Relaxed crystal structures

Ca4P2Te (R-3m), relaxed in r2SCAN+rVV10:
{"group": "R-3m", "cell": {"a": 4.584, "c": 32.427}, "sites": [["Ca", "6c", 0, 0, 0.3882], ["Ca", "6c", 0, 0, 0.1325], ["Te", "3a", 0, 0, 0], ["P", "6c", 0, 0, 0.2265]]}

Ba2Ca2P2Te (R-3m), relaxed in r2SCAN+rVV10:
{"group": "R-3m", "cell": {"a": 4.796, "c": 35.861}, "sites": [["Ba", "6c", 0, 0, 0.3915], ["Ca", "6c", 0, 0, 0.1367], ["Te", "3a", 0, 0, 0], ["P", "6c", 0, 0, 0.219]]}

Ba2Sr2P2Te (R-3m), relaxed in r2SCAN+rVV10:
{"group": "R-3m", "cell": {"a": 4.968, "c": 35.974}, "sites": [["Ba", "6c", 0, 0, 0.3891], ["Sr", "6c", 0, 0, 0.1343], ["Te", "3a", 0, 0, 0], ["P", "6c", 0, 0, 0.223]]}

Ba4P2Te (R-3m), relaxed in r2SCAN+rVV10:
{"group": "R-3m", "cell": {"a": 5.058, "c": 36.896}, "sites": [["Ba", "6c", 0, 0, 0.3865], ["Ba", "6c", 0, 0, 0.1336], ["Te", "3a", 0, 0, 0], ["P", "6c", 0, 0, 0.2279]]}

Ba2Cd2P2Te (R-3m), relaxed in r2SCAN+rVV10:
{"group": "R-3m", "cell": {"a": 4.524, "c": 35.435}, "sites": [["Ba", "6c", 0, 0, 0.3953], ["Cd", "6c", 0, 0, 0.139], ["Te", "3a", 0, 0, 0], ["P", "6c", 0, 0, 0.2157]]}

Ca2Zn2P2Te (R-3m), relaxed in r2SCAN+rVV10:
{"group": "R-3m", "cell": {"a": 4.113, "c": 31.772}, "sites": [["Ca", "6c", 0, 0, 0.395], ["Zn", "6c", 0, 0, 0.1384], ["Te", "3a", 0, 0, 0], ["P", "6c", 0, 0, 0.2166]]}

Ca2Zn2P2Te (P63/mmc), relaxed in r2SCAN+rVV10:
{"group": "P6_3/mmc", "cell": {"a": 4.108, "c": 21.286}, "sites": [["Ca", "4e", 0, 0, 0.1568], ["Zn", "4f", "1/3", "2/3", 0.9577], ["P", "4f", "1/3", "2/3", 0.0746], ["Te", "2d", "1/3", "2/3", 0.75]]}

Ca2Zn2P2Te (R3m), relaxed in r2SCAN+rVV10:
{"group": "R3m", "cell": {"a": 4.185, "c": 32.381}, "sites": [["Ca", "3a", 0, 0, 0.3828], ["Ca", "3a", 0, 0, 0.6281], ["Zn", "3a", 0, 0, 0.1108], ["Zn", "3a", 0, 0, 0.8543], ["P", "3a", 0, 0, 0.0073], ["P", "3a", 0, 0, 0.782], ["Te", "3a", 0, 0, 0.2232]]}
